Relaxed structures from a DFT study of the gas-phase oxidative addition RhCl(CO)2 + NH3 → RhH(NH2)Cl(CO)2

They can include metastable forms and fragments. Learned potentials proposed many of the starting structures.

A free molecule (2 C, 1 Cl, 3 H, 1 N, 2 O and 1 Rh atoms, singlet), relaxed in ωB97X-D3(BJ):
10
pbc="F F F"
Rh -0.081 0.225 0.146
C -1.055 -1.13 -0.762
O -1.6 -1.952 -1.32
C -1.352 1.699 -0.124
O -2.031 2.591 -0.266
Cl 1.225 1.794 1.226
H 0.478 0.654 -1.189
N 1.122 -1.13 0.807
H 1.992 -0.748 1.159
H 1.301 -2.002 0.325

The reactants' complex (2 C, 1 Cl, 3 H, 1 N, 2 O and 1 Rh atoms, singlet), relaxed in ωB97X-D3(BJ):
10
pbc="F F F"
Rh 0.122 -0.192 -0.448
C -0.428 1.558 -0.738
O -0.765 2.638 -0.902
C 0.459 -0.484 -2.261
O 0.676 -0.697 -3.356
Cl 0.801 -2.365 0.013
N -0.19 -0.089 1.661
H 0.394 0.588 2.141
H -1.154 0.07 1.936
H 0.085 -1.027 1.955
